Relaxed point defects in Y2Pm2O5Se (P-3m1)

Each is one defect in a periodic cell, named by the atoms that it adds and removes. Nearby atoms may have rearranged, and its site needn't be the most stable one. Unless it was free, the lattice is the bulk crystal's, which may come from another functional.

Y in place of one O atom (O34Pm14Se7Y15, charge -3), loosely relaxed in r2SCAN:
70
Lattice="-7.6604 -6.6341 0 -9.5755 3.317 0 0 0 -12.6889" pbc="T T T"
O -11.417 -0.063 -12.643
Y -11.538 -4.411 -11.389
Y -1.884 -1.219 -11.387
Y -13.349 -1.122 -11.379
Y -7.686 2.158 -11.364
Y -9.627 -1.082 -11.313
Y -5.655 -1.102 -11.332
Y -7.675 -4.357 -11.104
O -9.623 -5.605 -11.046
O -15.293 -2.198 -11.001
O -7.648 -2.104 -10.973
O -3.791 -2.287 -10.877
O -5.756 1.106 -10.935
O -11.491 -2.267 -10.85
O -9.571 1.123 -10.818
O -11.605 -4.505 -9.165
O -1.978 -1.244 -9.154
O -7.565 2.293 -9.15
O -13.259 -1.2 -9.137
O -9.767 -0.997 -9.085
O -5.476 -1.045 -9.119
Pm -9.777 -5.714 -8.624
Pm -15.161 -2.248 -8.551
Pm -7.649 -1.747 -8.56
Pm -3.834 -2.356 -8.44
Pm -11.392 -2.344 -8.446
Pm -5.848 1.053 -8.42
Pm -9.48 1.182 -8.448
Y -7.735 -4.348 -7.605
Se -13.395 -3.306 -6.293
Se -11.482 0.002 -6.298
Se -3.833 -0.011 -6.294
Se -9.686 -3.256 -6.179
Se -5.684 -3.258 -6.244
Se -7.684 0.068 -6.233
Se -9.593 3.261 -6.218
Pm -5.792 -1.084 -4.251
Pm -11.483 -4.443 -4.205
Pm -13.388 -1.105 -4.217
Pm -9.567 -1.075 -4.224
Pm -1.94 -1.112 -4.217
Pm -7.642 2.248 -4.248
Pm -7.667 -4.437 -4.121
O -15.31 -2.161 -3.551
O -11.493 -2.233 -3.582
O -7.681 -2.242 -3.574
O -3.872 -2.209 -3.603
O -9.59 1.141 -3.601
O -5.733 1.118 -3.599
O -9.568 -5.55 -3.539
O -9.566 -1.096 -1.902
O -5.816 -1.088 -1.912
O -7.619 2.261 -1.923
O -11.461 -4.47 -1.839
O -7.671 -4.44 -1.79
O -13.38 -1.099 -1.845
O -1.957 -1.131 -1.837
Y -9.523 1.129 -1.352
Y -15.309 -2.202 -1.257
Y -11.451 -2.232 -1.329
Y -7.69 -2.209 -1.261
Y -3.922 -2.191 -1.349
Y -5.768 1.103 -1.333
Y -9.558 -5.569 -1.246
O -13.342 -3.323 -0.068
O -5.673 -3.222 -0.078
O -3.938 -0.099 -0.061
O -7.721 0.126 -0.108
O -9.537 3.138 -0.09
O -9.642 -3.227 -0.049

Y in place of one O atom (O34Pm14Se7Y15, charge +2, atomic moments summing to 0.6 μB), relaxed in r2SCAN:
70
Lattice="-7.6604 -6.6341 0 -9.5755 3.317 0 0 0 -12.6889" pbc="T T T"
O -11.237 -0.255 -12.671
O -10.069 -3.3 -12.574
O -13.364 -3.099 -12.616
Y -7.662 -4.464 -11.393
Y -1.754 -1.215 -11.416
Y -5.73 -1.013 -11.348
Y -11.696 -4.325 -11.213
Y -9.672 -1.3 -11.229
Y -13.339 -1.04 -11.22
Y -7.653 2.28 -11.248
O -9.591 -5.599 -11.054
O -7.643 -2.278 -10.93
O -3.75 -2.126 -10.911
O -15.313 -2.128 -10.825
O -9.463 0.99 -10.831
O -5.875 1.141 -10.693
O -11.583 -2.19 -10.56
O -7.708 -4.449 -9.095
O -5.739 -1.107 -9.085
O -1.841 -1.122 -9.104
O -11.51 -4.459 -9
O -9.564 -1.188 -9.001
O -13.432 -1.023 -8.992
O -7.701 2.284 -9.01
Pm -9.583 -5.562 -8.5
Pm -7.636 -2.249 -8.457
Pm -3.796 -2.145 -8.455
Pm -15.339 -2.161 -8.409
Pm -9.553 1.058 -8.44
Pm -5.802 1.11 -8.361
Pm -11.525 -2.225 -8.29
Se -9.563 -3.32 -6.374
Se -5.696 -3.284 -6.381
Se -7.691 -0.038 -6.365
Se -3.859 0.049 -6.404
Se -9.55 3.265 -6.419
Se -13.45 -3.314 -6.299
Se -11.463 -0.021 -6.349
Pm -7.64 -4.443 -4.559
Pm -1.975 -1.106 -4.569
Pm -11.436 -4.389 -4.3
Pm -13.398 -1.095 -4.297
Pm -9.482 -1.097 -4.257
Pm -5.771 -1.095 -4.331
Pm -7.636 2.105 -4.316
O -5.685 1.143 -3.752
O -11.46 -2.164 -3.719
O -3.732 -2.151 -3.667
O -7.579 -2.432 -3.637
O -9.42 -5.622 -3.429
O -15.499 -2.193 -3.427
O -9.802 1.312 -3.379
O -11.679 -4.326 -2.027
O -5.65 -1.134 -2.024
O -13.251 -0.988 -1.992
Y -0.087 -0.005 -2.035
O -9.451 -1.388 -1.938
O -7.719 2.265 -1.83
Y -5.844 1.039 -1.487
Y -7.452 -2.259 -1.404
Y -11.465 -2.191 -1.39
Y -3.807 -2.16 -1.4
O -7.737 -4.574 -1.159
Y -14.93 -2 -1.154
Y -9.365 0.596 -1.175
O -1.898 -0.931 -1.131
Y -10.103 -5.278 -0.987
O -7.517 -0.171 -0.17
O -5.473 -3.233 -0.15
O -4.231 0.347 -0.03

Y in place of one O atom (O34Pm14Se7Y15, charge +4, atomic moments summing to 0.7 μB), loosely relaxed in r2SCAN:
70
Lattice="-7.6604 -6.6341 0 -9.5755 3.317 0 0 0 -12.6889" pbc="T T T"
O -13.271 -3.55 -12.578
O -4.105 0.006 -12.574
O -7.533 0.232 -12.568
O -11.482 0.009 -12.33
Y -7.658 -4.422 -11.525
Y -13.175 -1.17 -11.254
O -9.607 -5.589 -11.187
Y -11.613 -4.509 -11.158
O -15.252 -2.208 -11.174
O -7.694 -2.155 -11.18
Y -2.081 -1.269 -11.243
Y -5.758 -0.951 -11.156
Y -9.628 -0.871 -11.247
Y -7.524 2.149 -11.158
O -11.311 -2.325 -10.829
O -4.018 -2.308 -10.826
O -9.564 1.319 -10.812
O -5.746 1.11 -10.484
O -7.663 -4.421 -9.192
O -13.359 -1.164 -9.072
O -1.987 -1.111 -9.061
O -9.546 -1.044 -9.065
O -11.447 -4.463 -8.953
O -5.798 -1.117 -8.951
O -7.647 2.267 -8.95
Pm -9.537 -5.538 -8.394
Pm -15.331 -2.172 -8.407
Pm -11.457 -2.219 -8.367
Pm -7.685 -2.24 -8.398
Pm -3.853 -2.238 -8.369
Pm -9.581 1.136 -8.36
Pm -5.747 1.109 -8.16
Se -5.601 -3.256 -6.402
Se -9.696 -3.231 -6.396
Se -9.585 3.177 -6.4
Se -13.414 -3.259 -6.255
Se -11.498 -0.003 -6.261
Se -7.705 -0.04 -6.256
Se -3.78 -0.024 -6.258
Pm -7.656 -4.421 -5.03
Pm -11.434 -4.454 -4.23
Pm -13.414 -1.142 -4.171
Pm -9.541 -1.096 -4.174
Pm -5.808 -1.14 -4.227
Pm -1.942 -1.086 -4.176
Pm -7.663 2.273 -4.23
O -5.739 1.102 -3.666
O -3.882 -2.265 -3.562
O -11.42 -2.228 -3.562
O -9.597 1.174 -3.56
O -9.308 -5.445 -3.438
O -7.72 -2.49 -3.429
O -15.527 -2.023 -3.418
Y -7.666 -4.427 -2.202
O -11.522 -4.48 -1.889
O -5.777 -1.051 -1.883
O -7.602 2.205 -1.886
O -13.213 -1.194 -1.686
O -2.093 -1.222 -1.7
O -9.59 -0.9 -1.694
Y -11.294 -2.322 -1.364
Y -4.017 -2.327 -1.365
Y -5.745 1.106 -1.377
Y -9.587 1.323 -1.364
Y -9.995 -5.78 -1.007
Y -14.897 -2.45 -1.019
Y -7.666 -1.727 -1.011
O -7.666 -6.133 -0.654
O -9.138 -3.569 -0.66
O -6.189 -3.577 -0.652

Y in place of one O atom (O34Pm14Se7Y15, charge -2, atomic moments summing to 0.8 μB), relaxed in r2SCAN:
70
Lattice="-7.6604 -6.6341 0 -9.5755 3.317 0 0 0 -12.6889" pbc="T T T"
O -11.421 -0.048 -12.642
Y -11.545 -4.397 -11.387
Y -1.884 -1.211 -11.384
Y -13.352 -1.119 -11.376
Y -5.637 -1.113 -11.352
Y -7.688 2.168 -11.375
Y -9.639 -1.083 -11.342
Y -7.679 -4.356 -11.107
O -9.633 -5.593 -11.009
O -15.298 -2.203 -10.976
O -7.645 -2.092 -10.966
O -3.789 -2.283 -10.856
O -5.76 1.097 -10.915
O -11.488 -2.255 -10.844
O -9.564 1.121 -10.81
O -11.611 -4.474 -9.148
O -13.265 -1.199 -9.131
O -1.986 -1.227 -9.138
O -9.729 -0.981 -9.103
O -5.518 -1.041 -9.121
O -7.591 2.234 -9.141
Pm -9.78 -5.692 -8.614
Pm -15.155 -2.273 -8.558
Pm -7.649 -1.805 -8.584
Pm -9.536 1.198 -8.453
Pm -3.853 -2.352 -8.437
Pm -11.382 -2.309 -8.442
Pm -5.805 1.067 -8.428
Y -7.712 -4.344 -7.555
Se -13.387 -3.311 -6.307
Se -11.479 -0.004 -6.311
Se -7.68 0.046 -6.263
Se -3.834 -0.017 -6.305
Se -9.691 -3.262 -6.183
Se -5.663 -3.267 -6.234
Se -9.592 3.26 -6.233
Pm -11.487 -4.453 -4.205
Pm -13.384 -1.113 -4.219
Pm -9.573 -1.081 -4.223
Pm -5.783 -1.09 -4.247
Pm -1.939 -1.115 -4.224
Pm -7.642 2.25 -4.246
Pm -7.667 -4.426 -4.105
O -15.311 -2.167 -3.562
O -11.486 -2.239 -3.589
O -7.681 -2.228 -3.574
O -3.867 -2.214 -3.612
O -9.57 1.141 -3.616
O -5.745 1.112 -3.603
O -9.567 -5.553 -3.546
O -9.575 -1.094 -1.9
O -5.807 -1.09 -1.911
O -1.95 -1.133 -1.854
O -7.622 2.266 -1.919
O -11.467 -4.471 -1.837
O -7.669 -4.434 -1.792
O -13.379 -1.105 -1.849
Y -3.909 -2.194 -1.357
Y -9.527 1.133 -1.36
Y -9.561 -5.574 -1.254
Y -15.306 -2.199 -1.265
Y -11.454 -2.235 -1.336
Y -7.687 -2.202 -1.263
Y -5.771 1.098 -1.337
O -5.669 -3.22 -0.068
O -3.924 -0.109 -0.059
O -7.719 0.127 -0.109
O -9.553 3.149 -0.078
O -13.35 -3.32 -0.049
O -9.636 -3.228 -0.036

Y in place of one Se atom (O35Pm14Se6Y15, charge +1, atomic moments summing to 1.6 μB), relaxed in r2SCAN:
70
Lattice="-7.6604 -6.6341 0 -9.5755 3.317 0 0 0 -12.6889" pbc="T T T"
O -7.369 -6.27 -12.663
O -4.089 -0.088 -12.652
O -11.606 -0.275 -12.637
O -13.389 -3.204 -12.544
Y -2.066 -1.103 -11.53
Y -9.602 -1.301 -11.422
Y -7.552 2.473 -11.435
Y -11.613 -4.425 -11.342
Y -7.537 -4.369 -11.342
Y -13.293 -1.139 -11.255
Y -5.78 -1.055 -11.294
O -9.556 1.135 -11.273
O -9.616 -5.533 -11.034
O -7.636 -2.185 -10.771
O -3.851 -2.212 -10.817
O -5.812 1.133 -10.788
O -11.453 -2.305 -10.705
O -15.247 -2.078 -10.683
O -9.576 -1.163 -9.152
O -1.861 -1.128 -9.173
O -7.634 2.266 -9.174
O -11.533 -4.465 -9.067
O -7.668 -4.376 -9.093
O -13.337 -1.085 -8.977
O -5.732 -1.07 -8.99
Pm -9.504 1.052 -8.959
Pm -9.559 -5.497 -8.628
Pm -15.343 -2.189 -8.38
Pm -11.474 -2.249 -8.368
Pm -7.663 -2.192 -8.405
Pm -3.802 -2.199 -8.436
Pm -5.769 1.132 -8.411
Se -9.565 -3.371 -6.367
Se -5.743 -3.295 -6.363
Se -11.505 -0.02 -6.35
Se -7.843 0.217 -6.404
Se -13.46 -3.338 -6.317
Se -3.497 -0.045 -6.287
Y -10.134 2.35 -6.343
Pm -5.729 -1.105 -4.357
Pm -7.673 -4.446 -4.309
Pm -13.41 -1.097 -4.295
Pm -9.59 -1.078 -4.269
Pm -11.474 -4.411 -4.238
Pm -7.617 2.246 -4.106
O -11.49 -2.208 -3.656
O -7.672 -2.151 -3.733
Pm -1.974 -1.055 -3.71
O -5.685 1.076 -3.651
O -15.321 -2.182 -3.643
O -3.856 -2.233 -3.563
O -9.606 -5.469 -3.456
O -9.596 1.145 -3.538
O -7.655 -4.33 -1.976
O -5.73 -1.156 -2.041
O -13.422 -1.118 -1.952
O -9.592 -1.079 -1.897
O -11.511 -4.404 -1.771
O -7.599 2.212 -1.761
Y -11.542 -2.167 -1.377
Y -15.352 -2.114 -1.387
Y -7.634 -2.15 -1.445
O -1.854 -1.075 -1.378
Y -5.703 0.96 -1.369
Y -4 -2.318 -1.274
Y -9.493 -5.292 -1.214
Y -9.415 1.013 -1.183
O -7.533 -0.154 -0.159
O -5.763 -3.285 -0.084
O -9.524 -3.228 -0.035

Y in place of one Se atom (O35Pm14Se6Y15, charge +3), loosely relaxed in r2SCAN:
70
Lattice="-7.6604 -6.6341 0 -9.5755 3.317 0 0 0 -12.6889" pbc="T T T"
O -7.527 -6.236 -12.682
O -9.412 -3.418 -12.578
O -13.396 -3.239 -12.606
O -4.018 0.008 -12.601
Y -2.099 -0.989 -11.749
Y -9.473 -1.45 -11.513
Y -7.483 2.489 -11.489
O -9.602 1.097 -11.446
Y -11.569 -4.445 -11.325
Y -7.621 -4.445 -11.265
Y -5.722 -1.062 -11.273
Y -13.321 -1.007 -11.274
O -9.64 -5.623 -10.77
O -11.454 -2.241 -10.826
O -5.825 1.161 -10.755
O -7.568 -2.247 -10.724
O -15.224 -2.085 -10.718
O -3.662 -2.07 -10.646
Pm -9.466 0.945 -9.269
O -9.547 -1.233 -9.215
O -11.553 -4.4 -9.057
O -7.724 2.286 -9.146
O -7.661 -4.45 -8.981
O -5.713 -1.056 -8.959
O -13.333 -1.016 -8.985
Pm -9.632 -5.4 -8.466
O -1.54 -1.056 -8.514
Pm -11.48 -2.208 -8.431
Pm -7.628 -2.217 -8.384
Pm -15.25 -2.135 -8.418
Pm -5.792 1.15 -8.404
Pm -3.764 -2.132 -8.339
Y -10.065 2.036 -6.591
Se -9.611 -3.278 -6.355
Se -5.746 -3.297 -6.369
Se -7.899 0.191 -6.436
Se -13.481 -3.335 -6.335
Se -3.578 0.006 -6.255
Se -11.563 -0.092 -6.244
Pm -7.693 -4.428 -4.354
Pm -5.723 -1.089 -4.354
Pm -13.48 -1.139 -4.311
Pm -11.496 -4.385 -4.235
Pm -9.616 -1.118 -4.186
Pm -7.646 2.211 -4.101
Pm -1.979 -1.035 -3.793
O -15.409 -2.251 -3.674
O -7.663 -2.128 -3.724
O -3.844 -2.252 -3.636
O -11.532 -2.191 -3.622
O -9.615 1.115 -3.56
O -5.725 1.115 -3.645
O -9.596 -5.445 -3.525
O -5.683 -1.11 -2.059
O -7.621 -4.289 -2.028
O -13.531 -1.176 -2.026
O -11.495 -4.382 -1.796
O -9.609 -1.153 -1.734
O -7.646 2.189 -1.724
O -1.876 -1.023 -1.482
Y -3.961 -2.379 -1.371
Y -11.679 -2.164 -1.366
Y -15.416 -2.138 -1.405
Y -7.531 -2.145 -1.44
Y -5.683 0.991 -1.364
Y -9.459 -5.26 -1.314
Y -9.458 0.991 -1.196
O -7.467 -0.212 -0.098
O -11.855 -0.125 -0.107
O -5.654 -3.219 -0.039

Y in place of one Se atom (O35Pm14Se6Y15, charge -3), loosely relaxed in r2SCAN:
70
Lattice="-7.6604 -6.6341 0 -9.5755 3.317 0 0 0 -12.6889" pbc="T T T"
O -8.12 -6.438 -12.626
O -13.156 -3.279 -12.575
O -11.481 -0.157 -12.646
O -9.791 -3.423 -12.517
Y -7.49 2.164 -11.532
Y -7.968 -4.486 -11.388
Y -9.626 -1.217 -11.361
Y -13.258 -1.085 -11.368
Y -5.745 -1.149 -11.353
Y -1.953 -1.019 -11.339
Y -11.53 -4.34 -11.223
O -15.359 -2.146 -11.23
O -9.496 1.085 -11.158
O -7.684 -2.218 -10.9
O -3.85 -2.235 -10.847
O -5.681 1.04 -10.832
O -9.781 -5.565 -10.656
O -11.477 -2.179 -10.658
O -7.489 2.232 -9.281
O -7.748 -4.298 -9.172
O -2.007 -1.225 -9.118
O -13.394 -1.114 -9.105
O -9.584 -1.129 -9.122
O -5.752 -1.14 -9.062
O -11.548 -4.361 -8.952
Pm -15.453 -2.184 -8.83
Pm -9.565 1.191 -8.698
Pm -7.705 -2.179 -8.462
Pm -3.872 -2.272 -8.421
Pm -5.725 1.091 -8.441
Pm -9.476 -5.64 -8.325
Pm -11.49 -2.18 -8.333
Se -5.842 -3.52 -6.407
Se -3.805 -0.032 -6.356
Se -11.413 0.107 -6.351
Se -7.733 0.125 -6.41
Se -13.547 -3.294 -6.297
Se -9.59 -3.327 -6.326
Y -8.681 2.902 -6.313
Pm -5.725 -1.12 -4.389
Pm -11.575 -4.421 -4.3
Pm -1.785 -1.093 -4.255
Pm -7.733 -4.476 -4.21
Pm -13.41 -1.114 -4.232
Pm -9.543 -1.091 -4.217
Pm -7.718 2.438 -3.859
O -7.634 -2.152 -3.653
O -3.818 -2.248 -3.698
O -5.775 1.033 -3.653
O -9.672 -5.538 -3.614
O -11.442 -2.176 -3.632
O -9.561 0.977 -3.361
O -15.342 -1.917 -3.337
O -5.66 -1.099 -2.082
O -11.538 -4.425 -1.963
O -1.919 -1.166 -1.863
O -7.784 -4.333 -1.754
O -13.347 -1.096 -1.808
O -9.535 -1.194 -1.707
Y -9.677 -5.572 -1.377
Y -11.502 -2.276 -1.35
Y -3.858 -2.195 -1.429
Y -7.509 -2.119 -1.399
Y -5.675 1.008 -1.389
O -7.743 2.342 -1.352
Y -15.356 -1.968 -1.166
Y -9.671 1.026 -1.196
O -5.694 -3.097 -0.193
O -7.343 -0.11 -0.104
O -3.878 -0.051 -0.127

Y in place of one Se atom (O35Pm14Se6Y15, charge +2, atomic moments summing to 0.9 μB), loosely relaxed in r2SCAN:
70
Lattice="-7.6604 -6.6341 0 -9.5755 3.317 0 0 0 -12.6889" pbc="T T T"
O -7.379 -6.293 -12.673
O -13.392 -3.206 -12.56
O -11.609 -0.25 -12.642
O -4.077 -0.091 -12.64
Y -2.078 -1.099 -11.527
Y -11.619 -4.423 -11.359
Y -9.594 -1.303 -11.422
Y -7.553 2.468 -11.436
Y -7.526 -4.372 -11.34
Y -13.293 -1.135 -11.26
Y -5.786 -1.055 -11.294
O -9.56 1.128 -11.258
O -9.614 -5.522 -11.021
O -7.634 -2.193 -10.755
O -3.85 -2.209 -10.799
O -5.813 1.137 -10.789
O -11.451 -2.307 -10.712
O -15.241 -2.084 -10.681
O -7.643 2.266 -9.175
O -11.526 -4.475 -9.075
O -7.664 -4.394 -9.075
O -9.575 -1.157 -9.147
O -1.857 -1.104 -9.129
O -13.339 -1.089 -8.977
O -5.737 -1.064 -8.98
Pm -9.506 1.055 -8.986
Pm -9.573 -5.479 -8.652
Pm -11.472 -2.253 -8.389
Pm -15.325 -2.193 -8.391
Pm -7.664 -2.196 -8.409
Pm -3.814 -2.202 -8.442
Pm -5.78 1.138 -8.431
Se -9.562 -3.37 -6.37
Se -5.749 -3.3 -6.357
Se -11.531 -0.053 -6.356
Se -7.878 0.251 -6.403
Se -13.451 -3.349 -6.322
Se -3.444 -0.058 -6.284
Y -10.199 2.304 -6.311
Pm -7.677 -4.423 -4.296
Pm -13.42 -1.109 -4.286
Pm -9.594 -1.075 -4.27
Pm -5.722 -1.111 -4.337
Pm -11.455 -4.403 -4.221
Pm -7.575 2.231 -4.103
O -15.345 -2.206 -3.666
O -11.488 -2.206 -3.656
O -7.674 -2.147 -3.738
Pm -1.988 -1.055 -3.656
O -3.855 -2.238 -3.56
O -5.675 1.08 -3.649
O -9.584 1.185 -3.61
O -9.591 -5.47 -3.454
O -7.642 -4.321 -1.984
O -5.733 -1.153 -2.039
O -13.435 -1.125 -1.96
O -9.596 -1.05 -1.918
O -11.499 -4.401 -1.763
O -7.585 2.201 -1.79
Y -11.541 -2.157 -1.374
Y -15.354 -2.129 -1.392
Y -7.643 -2.143 -1.439
O -1.865 -1.08 -1.386
Y -5.687 0.961 -1.357
Y -4.011 -2.329 -1.262
Y -9.475 -5.281 -1.207
Y -9.404 1.021 -1.184
O -5.769 -3.29 -0.072
O -7.546 -0.143 -0.149
O -9.498 -3.218 -0.048

Y in place of one Se atom (O35Pm14Se6Y15, charge -2, atomic moments summing to 0.6 μB), loosely relaxed in r2SCAN:
70
Lattice="-7.6604 -6.6341 0 -9.5755 3.317 0 0 0 -12.6889" pbc="T T T"
O -8.137 -6.454 -12.613
O -13.169 -3.301 -12.578
O -11.514 -0.11 -12.63
O -9.793 -3.428 -12.516
Y -7.48 2.153 -11.556
Y -7.954 -4.469 -11.416
Y -9.641 -1.225 -11.382
Y -13.273 -1.066 -11.373
Y -5.752 -1.144 -11.352
Y -2 -1.019 -11.37
Y -11.528 -4.353 -11.228
O -15.37 -2.171 -11.208
O -9.49 1.093 -11.143
O -7.693 -2.222 -10.908
O -3.861 -2.22 -10.814
O -5.687 1.046 -10.802
O -11.491 -2.179 -10.667
O -9.741 -5.556 -10.641
O -7.574 2.225 -9.301
O -7.722 -4.356 -9.194
O -9.573 -1.153 -9.129
O -1.957 -1.194 -9.134
O -13.392 -1.092 -9.1
O -5.77 -1.132 -9.054
O -11.553 -4.365 -8.949
Pm -15.399 -2.183 -8.809
Pm -9.555 1.129 -8.74
Pm -7.693 -2.207 -8.473
Pm -3.85 -2.241 -8.426
Pm -5.755 1.105 -8.44
Pm -9.498 -5.61 -8.336
Pm -11.501 -2.181 -8.343
Se -5.846 -3.51 -6.407
Se -3.806 -0.019 -6.359
Se -11.387 0.124 -6.36
Se -7.738 0.107 -6.41
Se -13.557 -3.302 -6.32
Se -9.58 -3.317 -6.332
Y -8.687 2.876 -6.332
Pm -5.731 -1.105 -4.376
Pm -11.573 -4.415 -4.295
Pm -7.711 -4.492 -4.203
Pm -13.406 -1.114 -4.237
Pm -9.541 -1.089 -4.208
Pm -1.787 -1.071 -4.236
Pm -7.753 2.397 -3.859
O -3.823 -2.255 -3.707
O -9.668 -5.513 -3.621
O -11.443 -2.181 -3.629
O -7.636 -2.152 -3.642
O -5.77 1.057 -3.646
O -15.317 -1.955 -3.347
O -9.577 0.968 -3.344
O -5.655 -1.095 -2.074
O -11.536 -4.424 -1.963
O -1.931 -1.151 -1.87
O -13.338 -1.104 -1.816
O -7.761 -4.334 -1.738
O -9.54 -1.187 -1.661
Y -9.662 -5.561 -1.382
Y -3.853 -2.203 -1.436
Y -7.506 -2.114 -1.391
Y -5.667 1.01 -1.386
O -7.75 2.344 -1.376
Y -11.503 -2.284 -1.344
Y -15.337 -1.974 -1.178
Y -9.684 1.048 -1.187
O -5.67 -3.112 -0.175
O -7.327 -0.088 -0.093
O -3.859 -0.045 -0.093
